Relaxed structures: RbGaP

One point defect at a time was put into RbGaP: Ga vacancy; Rb vacancy; P interstitial. The perfect cell has 36 atoms. Its lattice was held, and the atoms relaxed.

RbGaP (C2/m), relaxed in r2SCAN+D4:
{"group": "C2/m", "cell": {"a": 10.611, "b": 3.966, "c": 8.305, "beta": 120.3}, "sites": [["Ga", "4i", 0.1411, 0.5, 0.0404], ["P", "4i", 0.2136, 0.5, 0.7982], ["Rb", "4i", 0.0696, 0, 0.3594]]}

A neutral Ga vacancy in RbGaP (C2/m), 36-atom cell, spin-polarized, relaxed in r2SCAN:
35
Lattice="1.1064 5.974 7.2369 1.1064 -5.974 7.2369 10.6487 0 0.0392" pbc="T T T"
Ga 6.652 0 0.31
P 2.209 0 1.453
Rb 9.879 0 2.602
Rb 4.564 -1.989 2.673
Rb 4.564 1.989 2.673
Rb 1.828 -1.948 4.712
Rb 7.352 0 4.681
Rb 1.828 1.948 4.712
P 4.205 -3.99 5.792
P 9.52 -2.071 5.808
P 4.376 0 5.762
P 9.52 2.071 5.808
P 4.205 3.99 5.792
Ga 10.299 -3.975 6.939
Ga 10.299 3.975 6.939
Ga 5.213 -2.069 6.955
Ga 5.213 2.069 6.955
Ga 2.428 -4.011 7.497
Ga 2.428 4.011 7.497
Ga 7.869 -1.923 7.574
Ga 3.04 0 7.635
Ga 7.869 1.923 7.574
P 8.595 -3.998 8.727
P 3.335 -2.032 8.713
P 3.335 2.032 8.713
P 8.595 3.998 8.727
P 8.329 0 8.892
Rb 10.891 -1.86 9.601
Rb 10.891 1.86 9.601
Rb 5.511 0 10.127
Rb 8.291 -1.963 11.825
Rb 8.291 1.963 11.825
Rb 2.867 0 11.933
P 10.618 0 13.054
Ga 6.173 0 14.18

A neutral Ga vacancy in RbGaP (C2/m), 36-atom cell, spin-polarized, relaxed in PBEsol:
35
Lattice="1.1006 5.9375 7.1123 1.1006 -5.9375 7.1123 10.5768 0 0.041" pbc="T T T"
Ga 6.608 0 0.302
P 2.191 0 1.448
Rb 9.81 0 2.541
Rb 4.532 -1.974 2.6
Rb 4.532 1.974 2.6
Rb 1.823 -1.939 4.638
Rb 7.297 0 4.605
Rb 1.823 1.939 4.638
P 4.344 0 5.639
P 4.177 -3.961 5.667
P 9.467 -2.032 5.693
P 9.467 2.032 5.693
P 4.177 3.961 5.667
Ga 10.245 -3.946 6.815
Ga 5.171 -2.045 6.84
Ga 5.171 2.045 6.84
Ga 10.245 3.946 6.815
Ga 2.403 -3.985 7.369
Ga 2.403 3.985 7.369
Ga 7.819 -1.906 7.454
Ga 2.975 0 7.5
Ga 7.819 1.906 7.454
P 8.544 -3.973 8.599
P 3.306 -2.027 8.587
P 3.306 2.027 8.587
P 8.544 3.973 8.599
P 8.294 0 8.783
Rb 10.822 -1.855 9.44
Rb 10.822 1.855 9.44
Rb 5.474 0 9.919
Rb 8.241 -1.958 11.656
Rb 2.865 0 11.741
Rb 8.241 1.958 11.656
P 10.557 0 12.8
Ga 6.136 0 13.928

A neutral Ga vacancy in RbGaP (C2/m), 36-atom cell, spin-polarized, relaxed in r2SCAN+D4:
35
Lattice="1.096 5.9492 7.1734 1.096 -5.9492 7.1734 10.6107 0 0.0294" pbc="T T T"
Ga 6.628 0 0.3
P 2.202 0 1.449
Rb 9.849 0 2.595
Rb 4.552 -1.982 2.654
Rb 4.552 1.982 2.654
Rb 1.815 -1.94 4.647
Rb 7.308 0 4.619
Rb 1.815 1.94 4.647
P 4.18 -3.972 5.728
P 9.486 -2.052 5.739
P 4.346 0 5.699
P 9.486 2.052 5.739
P 4.18 3.972 5.728
Ga 10.267 -3.956 6.868
Ga 5.184 -2.057 6.89
Ga 5.184 2.057 6.89
Ga 10.267 3.956 6.868
Ga 2.405 -3.995 7.431
Ga 2.405 3.995 7.431
Ga 7.836 -1.913 7.503
Ga 7.836 1.913 7.503
Ga 2.997 0 7.563
P 3.311 -2.026 8.644
P 3.311 2.026 8.644
P 8.563 -3.982 8.652
P 8.563 3.982 8.652
P 8.305 0 8.82
Rb 10.849 -1.854 9.54
Rb 10.849 1.854 9.54
Rb 5.489 0 10.026
Rb 8.245 -1.96 11.713
Rb 8.245 1.96 11.713
Rb 2.845 0 11.804
P 10.569 0 12.918
Ga 6.142 0 14.051

A neutral Rb vacancy in RbGaP (C2/m), 36-atom cell, relaxed in r2SCAN:
35
Lattice="1.1064 5.974 7.2369 1.1064 -5.974 7.2369 10.6487 0 0.0392" pbc="T T T"
Ga 6.672 0 0.334
P 2.109 0 1.451
Rb 4.53 -1.978 2.619
Rb 4.53 1.978 2.619
Rb 7.588 0 4.305
Rb 1.8 -1.908 4.565
Rb 1.8 1.908 4.565
P 4.212 -3.965 5.799
P 4.312 0 5.762
P 4.212 3.965 5.799
P 9.575 -2.011 5.911
P 9.575 2.011 5.911
Ga 5.092 -1.982 6.95
Ga 5.092 1.982 6.95
Ga 10.399 -4.025 7.047
Ga 10.407 0 7.021
Ga 10.399 4.025 7.047
Ga 2.428 -3.986 7.537
Ga 2.478 0 7.505
Ga 2.428 3.986 7.537
Ga 7.787 -1.986 7.582
Ga 7.787 1.986 7.582
P 8.608 -4.002 8.726
P 3.296 -1.987 8.672
P 3.296 1.987 8.672
P 8.608 4.002 8.726
P 8.632 0 8.766
Rb 10.973 -2.094 9.885
Rb 5.641 0 9.851
Rb 10.973 2.094 9.885
Rb 8.319 -2.01 11.944
Rb 2.98 0 11.886
Rb 8.319 2.01 11.944
P 10.667 0 13.077
Ga 6.119 0 14.205

A neutral Rb vacancy in RbGaP (C2/m), 36-atom cell, relaxed in PBEsol:
35
Lattice="1.1006 5.9375 7.1123 1.1006 -5.9375 7.1123 10.5768 0 0.041" pbc="T T T"
Ga 6.615 0 0.325
P 2.102 0 1.456
Rb 4.501 -1.966 2.56
Rb 4.501 1.966 2.56
Rb 7.54 0 4.247
Rb 1.792 -1.901 4.504
Rb 1.792 1.901 4.504
P 4.287 0 5.638
P 4.185 -3.94 5.672
P 4.185 3.94 5.672
P 9.514 -2.005 5.787
P 9.514 2.005 5.787
Ga 5.061 -1.973 6.83
Ga 5.061 1.973 6.83
Ga 10.336 -4.008 6.928
Ga 10.339 0 6.897
Ga 10.336 4.008 6.928
Ga 2.411 -3.963 7.41
Ga 2.465 0 7.377
Ga 2.411 3.963 7.41
Ga 7.731 -1.976 7.455
Ga 7.731 1.976 7.455
P 8.549 -3.979 8.602
P 3.275 -1.977 8.553
P 8.572 0 8.639
P 3.275 1.977 8.553
P 8.549 3.979 8.602
Rb 10.896 -2.074 9.695
Rb 5.604 0 9.666
Rb 10.896 2.074 9.695
Rb 2.963 0 11.699
Rb 8.265 -1.995 11.753
Rb 8.265 1.995 11.753
P 10.595 0 12.821
Ga 6.089 0 13.961

A neutral Rb vacancy in RbGaP (C2/m), 36-atom cell, relaxed in r2SCAN+D4:
35
Lattice="1.096 5.9492 7.1734 1.096 -5.9492 7.1734 10.6107 0 0.0294" pbc="T T T"
Ga 6.647 0 0.325
P 2.099 0 1.447
Rb 4.518 -1.969 2.607
Rb 4.518 1.969 2.607
Rb 7.535 0 4.275
Rb 1.781 -1.897 4.506
Rb 1.781 1.897 4.506
P 4.189 -3.947 5.733
P 4.288 0 5.695
P 4.189 3.947 5.733
P 9.533 -2.003 5.838
P 9.533 2.003 5.838
Ga 5.073 -1.973 6.885
Ga 10.37 0 6.949
Ga 5.073 1.973 6.885
Ga 10.359 -4.008 6.975
Ga 10.359 4.008 6.975
Ga 2.458 0 7.439
Ga 2.41 -3.967 7.47
Ga 7.75 -1.978 7.511
Ga 7.75 1.978 7.511
Ga 2.41 3.967 7.47
P 3.282 -1.978 8.607
P 3.282 1.978 8.607
P 8.574 -3.985 8.655
P 8.599 0 8.695
P 8.574 3.985 8.655
Rb 10.933 -2.083 9.807
Rb 5.621 0 9.779
Rb 10.933 2.083 9.807
Rb 8.273 -2.003 11.815
Rb 2.953 0 11.764
Rb 8.273 2.003 11.815
P 10.615 0 12.942
Ga 6.085 0 14.075

A neutral P interstitial in RbGaP (C2/m), 36-atom cell, relaxed in r2SCAN:
37
Lattice="1.1064 5.974 7.2369 1.1064 -5.974 7.2369 10.6487 0 0.0392" pbc="T T T"
Ga 6.596 0 0.362
P 2.138 0 1.447
Rb 9.769 0 2.45
Rb 4.497 -2.027 2.583
Rb 4.497 2.027 2.583
Rb 7.244 0 4.591
Rb 1.935 -1.946 4.73
Rb 1.935 1.946 4.73
P 4.189 -4.036 5.725
P 4.32 0 5.679
P 4.189 4.036 5.725
P 9.53 -1.907 5.901
P 9.53 1.907 5.901
Ga 5.085 -2.028 6.836
Ga 5.085 2.028 6.836
Ga 10.326 -3.933 6.989
Ga 10.63 0 6.984
Ga 10.326 3.933 6.989
Ga 2.545 0 7.398
Ga 2.416 -4.014 7.451
Ga 7.669 -1.986 7.513
Ga 7.669 1.986 7.513
Ga 2.416 4.014 7.451
P 3.287 -2.002 8.531
P 3.287 2.002 8.531
P 8.552 -3.934 8.71
P 8.552 3.934 8.71
P 7.99 0 8.866
P 10.068 0 9.24
Rb 5.251 0 10.041
Rb 11.264 -2.636 10.145
Rb 11.264 2.636 10.145
Rb 8.335 -1.908 11.736
Rb 8.335 1.908 11.736
Rb 2.686 0 11.854
P 10.566 0 13.183
Ga 6.161 0 14.181

A neutral P interstitial in RbGaP (C2/m), 36-atom cell, relaxed in PBEsol:
37
Lattice="1.1006 5.9375 7.1123 1.1006 -5.9375 7.1123 10.5768 0 0.041" pbc="T T T"
Ga 6.547 0 0.357
P 2.124 0 1.452
Rb 9.701 0 2.391
Rb 4.465 -2.009 2.52
Rb 4.465 2.009 2.52
Rb 7.193 0 4.524
Rb 1.927 -1.936 4.665
Rb 1.927 1.936 4.665
P 4.161 -4.012 5.6
P 4.284 0 5.559
P 4.161 4.012 5.6
P 9.464 -1.89 5.776
P 9.464 1.89 5.776
Ga 5.054 -2.014 6.715
Ga 5.054 2.014 6.715
Ga 10.266 -3.91 6.859
Ga 10.553 0 6.864
Ga 10.266 3.91 6.859
Ga 2.395 -3.996 7.323
Ga 2.518 0 7.284
Ga 2.395 3.996 7.323
Ga 7.617 -1.974 7.389
Ga 7.617 1.974 7.389
P 3.266 -1.996 8.409
P 3.266 1.996 8.409
P 8.501 -3.911 8.58
P 8.501 3.911 8.58
P 7.946 0 8.745
P 10.02 0 9.132
Rb 5.219 0 9.84
Rb 11.19 -2.629 9.96
Rb 11.19 2.629 9.96
Rb 8.278 -1.904 11.554
Rb 8.278 1.904 11.554
Rb 2.687 0 11.663
P 10.498 0 12.922
Ga 6.124 0 13.936

A neutral P interstitial in RbGaP (C2/m), 36-atom cell, relaxed in r2SCAN+D4:
37
Lattice="1.096 5.9492 7.1734 1.096 -5.9492 7.1734 10.6107 0 0.0294" pbc="T T T"
Ga 6.569 0 0.353
P 2.132 0 1.447
Rb 9.74 0 2.449
Rb 4.486 -2.02 2.571
Rb 4.486 2.02 2.571
Rb 7.205 0 4.533
Rb 1.921 -1.938 4.673
Rb 1.921 1.938 4.673
P 4.296 0 5.618
P 4.164 -4.021 5.66
P 4.164 4.021 5.66
P 9.487 -1.898 5.833
P 9.487 1.898 5.833
Ga 5.06 -2.021 6.773
Ga 5.06 2.021 6.773
Ga 10.289 -3.92 6.917
Ga 10.588 0 6.908
Ga 10.289 3.92 6.917
Ga 2.526 0 7.335
Ga 2.395 -4.002 7.383
Ga 7.633 -1.978 7.445
Ga 7.633 1.978 7.445
Ga 2.395 4.002 7.383
P 3.267 -1.997 8.467
P 3.267 1.997 8.467
P 8.518 -3.919 8.637
P 8.518 3.919 8.637
P 7.966 0 8.796
P 10.041 0 9.163
Rb 5.235 0 9.946
Rb 11.214 -2.632 10.054
Rb 11.214 2.632 10.054
Rb 8.29 -1.905 11.627
Rb 8.29 1.905 11.627
Rb 2.649 0 11.699
P 10.514 0 13.046
Ga 6.128 0 14.054
